Relaxed structures from a DFT study of the etch step *MoOF + *F → MoOF2(g) (the Mo is an adatom, and takes F from the terrace) on Mo(110) with 3.6 F per nm² on its terrace

They can include metastable forms and reference structures, such as a clean host or a free molecule. Learned potentials proposed many of the starting structures, and made any amorphous part.

A slab (F5Mo65O), relaxed in r2SCAN+rVV10 with the first 32 atoms held:
71
Lattice="10.8912 0 0 -3.6304 10.2683 0 0 0 22.5" pbc="T T F"
Mo 0.908 1.284 6
Mo 3.63 1.284 6
Mo 6.353 1.284 6
Mo 9.076 1.284 6
Mo 0 3.851 6
Mo 2.723 3.851 6
Mo 5.446 3.851 6
Mo 8.168 3.851 6
Mo -0.908 6.418 6
Mo 1.815 6.418 6
Mo 4.538 6.418 6
Mo 7.261 6.418 6
Mo -1.815 8.985 6
Mo 0.908 8.985 6
Mo 3.63 8.985 6
Mo 6.353 8.985 6
Mo 0 0 8.223
Mo 2.723 0 8.223
Mo 5.446 0 8.223
Mo 8.168 0 8.223
Mo -0.908 2.567 8.223
Mo 1.815 2.567 8.223
Mo 4.538 2.567 8.223
Mo 7.261 2.567 8.223
Mo -1.815 5.134 8.223
Mo 0.908 5.134 8.223
Mo 3.63 5.134 8.223
Mo 6.353 5.134 8.223
Mo -2.723 7.701 8.223
Mo 0 7.701 8.223
Mo 2.723 7.701 8.223
Mo 5.446 7.701 8.223
Mo 3.607 1.249 10.418
Mo 0.908 1.271 10.415
Mo 6.356 1.279 10.422
Mo 2.717 3.816 10.444
Mo -0.901 6.417 10.45
Mo 1.799 6.409 10.436
Mo 4.574 6.424 10.405
Mo 3.645 8.994 10.44
Mo 9.079 1.293 10.467
Mo 0.005 3.839 10.486
Mo 5.454 3.877 10.46
Mo 8.153 3.857 10.499
Mo 7.285 6.411 10.466
Mo -1.814 8.98 10.5
Mo 0.904 8.985 10.455
Mo 6.373 8.99 10.49
Mo 4.631 2.458 12.548
Mo 0.037 0.109 12.649
Mo 2.669 0.073 12.625
Mo 8.067 0.057 12.598
Mo -0.795 2.505 12.593
Mo 0.894 5.189 12.644
Mo 3.578 5.228 12.581
Mo 9.039 5.174 12.636
Mo -2.625 7.551 12.617
Mo 0.136 7.621 12.623
Mo 5.452 7.624 12.605
Mo 2.75 7.72 12.559
Mo 1.891 10.155 12.645
Mo 7.276 2.476 12.678
Mo 1.856 2.601 12.71
Mo 6.212 5.158 12.768
F 8.815 3.437 14.043
O 2.315 4.196 13.957
F 5.751 9.351 13.975
F -2.469 9.244 14.061
F 0.276 9.448 14.082
Mo 4.444 3.922 14.399
F 6.372 4.412 14.855

A slab (F5Mo65O), relaxed in r2SCAN+rVV10 with the first 32 atoms held:
71
Lattice="10.8912 0 0 -3.6304 10.2683 0 0 0 22.5" pbc="T T F"
Mo 0.908 1.284 6
Mo 3.63 1.284 6
Mo 6.353 1.284 6
Mo 9.076 1.284 6
Mo 0 3.851 6
Mo 2.723 3.851 6
Mo 5.446 3.851 6
Mo 8.168 3.851 6
Mo -0.908 6.418 6
Mo 1.815 6.418 6
Mo 4.538 6.418 6
Mo 7.261 6.418 6
Mo -1.815 8.985 6
Mo 0.908 8.985 6
Mo 3.63 8.985 6
Mo 6.353 8.985 6
Mo 0 0 8.223
Mo 2.723 0 8.223
Mo 5.446 0 8.223
Mo 8.168 0 8.223
Mo -0.908 2.567 8.223
Mo 1.815 2.567 8.223
Mo 4.538 2.567 8.223
Mo 7.261 2.567 8.223
Mo -1.815 5.134 8.223
Mo 0.908 5.134 8.223
Mo 3.63 5.134 8.223
Mo 6.353 5.134 8.223
Mo -2.723 7.701 8.223
Mo 0 7.701 8.223
Mo 2.723 7.701 8.223
Mo 5.446 7.701 8.223
Mo 3.601 1.242 10.426
Mo 0.903 1.273 10.413
Mo 6.364 1.281 10.444
Mo 2.708 3.82 10.444
Mo 5.443 3.887 10.44
Mo -0.899 6.412 10.438
Mo 1.788 6.413 10.444
Mo 4.552 6.436 10.409
Mo 3.627 8.996 10.443
Mo 9.086 1.298 10.49
Mo 0.007 3.845 10.487
Mo 8.162 3.864 10.481
Mo 7.277 6.425 10.47
Mo -1.824 8.975 10.48
Mo 0.902 8.98 10.456
Mo 6.356 9.002 10.494
Mo 4.613 2.491 12.543
Mo 2.648 0.068 12.583
Mo 8.035 0.071 12.638
Mo -0.802 2.517 12.617
Mo 7.204 2.596 12.619
Mo 0.882 5.22 12.641
Mo 9.022 5.172 12.619
Mo 3.564 5.257 12.583
Mo 8.2 7.575 12.58
Mo 0.059 7.671 12.612
Mo 2.766 7.739 12.58
Mo 5.406 7.672 12.597
Mo 0.101 0.063 12.663
Mo 1.845 2.619 12.708
Mo 6.218 5.118 12.75
Mo 1.889 10.184 12.653
F 8.8 3.414 14.046
O 2.277 4.21 13.968
F 6.915 8.532 13.997
F 9.551 0.703 14.108
F 0.248 9.465 14.08
Mo 4.381 3.952 14.41
F 6.267 4.534 14.898

A slab (F5Mo65O), relaxed in r2SCAN+rVV10 with the first 32 atoms held:
71
Lattice="10.8912 0 0 -3.6304 10.2683 0 0 0 22.5" pbc="T T F"
Mo 0.908 1.284 6
Mo 3.63 1.284 6
Mo 6.353 1.284 6
Mo 9.076 1.284 6
Mo 0 3.851 6
Mo 2.723 3.851 6
Mo 5.446 3.851 6
Mo 8.168 3.851 6
Mo -0.908 6.418 6
Mo 1.815 6.418 6
Mo 4.538 6.418 6
Mo 7.261 6.418 6
Mo -1.815 8.985 6
Mo 0.908 8.985 6
Mo 3.63 8.985 6
Mo 6.353 8.985 6
Mo 0 0 8.223
Mo 2.723 0 8.223
Mo 5.446 0 8.223
Mo 8.168 0 8.223
Mo -0.908 2.567 8.223
Mo 1.815 2.567 8.223
Mo 4.538 2.567 8.223
Mo 7.261 2.567 8.223
Mo -1.815 5.134 8.223
Mo 0.908 5.134 8.223
Mo 3.63 5.134 8.223
Mo 6.353 5.134 8.223
Mo -2.723 7.701 8.223
Mo 0 7.701 8.223
Mo 2.723 7.701 8.223
Mo 5.446 7.701 8.223
Mo 0.867 1.267 10.429
Mo 3.643 1.254 10.448
Mo 2.716 3.842 10.43
Mo 1.808 6.423 10.442
Mo 4.545 6.442 10.422
Mo -1.801 8.98 10.449
Mo 6.35 1.295 10.468
Mo 9.075 1.29 10.466
Mo -0.008 3.842 10.451
Mo 5.431 3.866 10.477
Mo 8.149 3.865 10.476
Mo -0.906 6.412 10.466
Mo 7.262 6.432 10.457
Mo 0.91 8.986 10.47
Mo 3.62 9.012 10.457
Mo 6.348 9.001 10.463
Mo 1.876 2.468 12.526
Mo 5.35 7.681 12.526
Mo 2.655 0.019 12.601
Mo 8.094 0.106 12.648
Mo 7.303 2.566 12.593
Mo 9.073 5.119 12.573
Mo 3.559 5.17 12.602
Mo 0.036 7.66 12.608
Mo 2.745 7.682 12.61
Mo 8.064 7.73 12.619
Mo -3.537 10.16 12.594
Mo 1.88 10.263 12.629
Mo 4.504 2.645 12.709
Mo -0.93 2.718 12.702
Mo 0.828 5.188 12.687
Mo 6.259 5.177 12.697
F 9.752 0.819 14.044
O 0.766 3.509 13.95
F 6.152 3.458 14.116
F 7.879 6.009 14.087
F 0.318 9.439 14.06
Mo 2.722 3.855 14.498
F 3.79 3.884 16.037

A slab (F3Mo64), relaxed in r2SCAN+rVV10 with the first 32 atoms held:
67
Lattice="10.8912 0 0 -3.6304 10.2683 0 0 0 22.5" pbc="T T F"
Mo 0.908 1.284 6
Mo 3.63 1.284 6
Mo 6.353 1.284 6
Mo 9.076 1.284 6
Mo 0 3.851 6
Mo 2.723 3.851 6
Mo 5.446 3.851 6
Mo 8.168 3.851 6
Mo -0.908 6.418 6
Mo 1.815 6.418 6
Mo 4.538 6.418 6
Mo 7.261 6.418 6
Mo -1.815 8.985 6
Mo 0.908 8.985 6
Mo 3.63 8.985 6
Mo 6.353 8.985 6
Mo 0 0 8.223
Mo 2.723 0 8.223
Mo 5.446 0 8.223
Mo 8.168 0 8.223
Mo -0.908 2.567 8.223
Mo 1.815 2.567 8.223
Mo 4.538 2.567 8.223
Mo 7.261 2.567 8.223
Mo -1.815 5.134 8.223
Mo 0.908 5.134 8.223
Mo 3.63 5.134 8.223
Mo 6.353 5.134 8.223
Mo -2.723 7.701 8.223
Mo 0 7.701 8.223
Mo 2.723 7.701 8.223
Mo 5.446 7.701 8.223
Mo 0.886 1.285 10.447
Mo 2.718 3.843 10.443
Mo -0.008 3.855 10.449
Mo 1.825 6.411 10.445
Mo 4.544 6.425 10.444
Mo 3.623 8.991 10.449
Mo 6.344 9.004 10.447
Mo 3.633 1.27 10.462
Mo 6.356 1.279 10.455
Mo 9.071 1.288 10.464
Mo 5.448 3.849 10.453
Mo 8.173 3.849 10.455
Mo -0.899 6.41 10.473
Mo 7.275 6.419 10.462
Mo -1.797 8.972 10.467
Mo 0.918 8.98 10.473
Mo 8.09 0.025 12.614
Mo 2.631 0.075 12.604
Mo 1.854 2.549 12.572
Mo 4.543 2.577 12.574
Mo 7.19 2.617 12.586
Mo 9.935 2.633 12.613
Mo -1.761 5.081 12.63
Mo 0.966 5.114 12.577
Mo 3.626 5.137 12.588
Mo 6.345 5.127 12.574
Mo 0.112 7.624 12.647
Mo 2.762 7.653 12.576
Mo 5.477 7.67 12.572
Mo 8.067 7.762 12.604
Mo -3.543 10.207 12.618
Mo 1.884 10.235 12.631
F 9.691 0.849 14.039
F -1.546 6.88 14.049
F 0.257 9.433 14.048

A slab (F5Mo65O), relaxed in r2SCAN+rVV10 with the first 32 atoms held:
71
Lattice="10.8912 0 0 -3.6304 10.2683 0 0 0 22.5" pbc="T T F"
Mo 0.908 1.284 6
Mo 3.63 1.284 6
Mo 6.353 1.284 6
Mo 9.076 1.284 6
Mo 0 3.851 6
Mo 2.723 3.851 6
Mo 5.446 3.851 6
Mo 8.168 3.851 6
Mo -0.908 6.418 6
Mo 1.815 6.418 6
Mo 4.538 6.418 6
Mo 7.261 6.418 6
Mo -1.815 8.985 6
Mo 0.908 8.985 6
Mo 3.63 8.985 6
Mo 6.353 8.985 6
Mo 0 0 8.223
Mo 2.723 0 8.223
Mo 5.446 0 8.223
Mo 8.168 0 8.223
Mo -0.908 2.567 8.223
Mo 1.815 2.567 8.223
Mo 4.538 2.567 8.223
Mo 7.261 2.567 8.223
Mo -1.815 5.134 8.223
Mo 0.908 5.134 8.223
Mo 3.63 5.134 8.223
Mo 6.353 5.134 8.223
Mo -2.723 7.701 8.223
Mo 0 7.701 8.223
Mo 2.723 7.701 8.223
Mo 5.446 7.701 8.223
Mo 3.616 1.278 10.406
Mo 9.072 1.29 10.445
Mo 2.696 3.812 10.433
Mo 5.416 3.839 10.448
Mo -0.902 6.43 10.449
Mo 1.812 6.414 10.428
Mo 7.259 6.447 10.408
Mo 0.898 1.284 10.482
Mo 6.339 1.285 10.484
Mo -0.003 3.849 10.458
Mo 8.16 3.841 10.451
Mo 4.561 6.431 10.461
Mo -1.811 8.994 10.474
Mo 0.914 8.987 10.474
Mo 3.636 8.979 10.491
Mo 6.35 9 10.463
Mo 10.758 0.035 12.572
Mo 2.748 0.083 12.626
Mo 5.369 0.079 12.585
Mo 1.889 2.49 12.597
Mo 7.332 2.58 12.635
Mo 9.908 2.628 12.629
Mo -1.821 5.164 12.561
Mo 3.517 5.191 12.578
Mo 6.442 5.159 12.617
Mo 0.075 7.625 12.605
Mo 8.11 7.704 12.606
Mo 4.567 10.258 12.634
Mo 4.548 2.583 12.697
Mo 0.794 5.174 12.651
Mo 5.521 7.629 12.707
Mo 2.658 7.676 12.655
O 5.902 3.546 13.901
F -1.254 8.588 13.999
F 3.04 9.431 14.044
F 0.663 3.4 14.069
Mo 4.839 5.338 14.564
F 4.934 7.314 14.844
F 4.381 4.22 16.021

A slab (F5Mo65O), relaxed in r2SCAN+rVV10 with the first 32 atoms held:
71
Lattice="10.8912 0 0 -3.6304 10.2683 0 0 0 22.5" pbc="T T F"
Mo 0.908 1.284 6
Mo 3.63 1.284 6
Mo 6.353 1.284 6
Mo 9.076 1.284 6
Mo 0 3.851 6
Mo 2.723 3.851 6
Mo 5.446 3.851 6
Mo 8.168 3.851 6
Mo -0.908 6.418 6
Mo 1.815 6.418 6
Mo 4.538 6.418 6
Mo 7.261 6.418 6
Mo -1.815 8.985 6
Mo 0.908 8.985 6
Mo 3.63 8.985 6
Mo 6.353 8.985 6
Mo 0 0 8.223
Mo 2.723 0 8.223
Mo 5.446 0 8.223
Mo 8.168 0 8.223
Mo -0.908 2.567 8.223
Mo 1.815 2.567 8.223
Mo 4.538 2.567 8.223
Mo 7.261 2.567 8.223
Mo -1.815 5.134 8.223
Mo 0.908 5.134 8.223
Mo 3.63 5.134 8.223
Mo 6.353 5.134 8.223
Mo -2.723 7.701 8.223
Mo 0 7.701 8.223
Mo 2.723 7.701 8.223
Mo 5.446 7.701 8.223
Mo 0.902 1.284 10.439
Mo 3.611 1.255 10.427
Mo 6.362 1.289 10.447
Mo 5.45 3.876 10.444
Mo 1.825 6.42 10.433
Mo 4.574 6.436 10.416
Mo 7.269 6.429 10.434
Mo 9.086 1.271 10.458
Mo 0.01 3.834 10.493
Mo 2.722 3.822 10.466
Mo 8.163 3.856 10.48
Mo -0.896 6.39 10.466
Mo -1.81 8.979 10.47
Mo 0.908 8.978 10.455
Mo 3.646 8.996 10.453
Mo 6.359 8.996 10.474
Mo 0.047 0.005 12.613
Mo 2.619 0.037 12.59
Mo 8.075 0.055 12.618
Mo 4.578 2.488 12.588
Mo 7.304 2.507 12.633
Mo -0.885 2.559 12.606
Mo 3.584 5.225 12.602
Mo 9.021 5.167 12.605
Mo -2.688 7.602 12.556
Mo 0.066 7.672 12.622
Mo 2.735 7.698 12.571
Mo 5.478 7.655 12.602
Mo 1.884 10.173 12.631
Mo 1.939 2.522 12.713
Mo 6.34 5.109 12.688
Mo 0.924 5.222 12.66
O 5.933 3.493 13.91
F 5.752 9.432 14.042
F -0.545 4.274 14.058
F 0.263 9.448 14.061
Mo 3.898 3.876 14.573
F 2.085 3.089 14.86
F 4.797 4.674 16.035
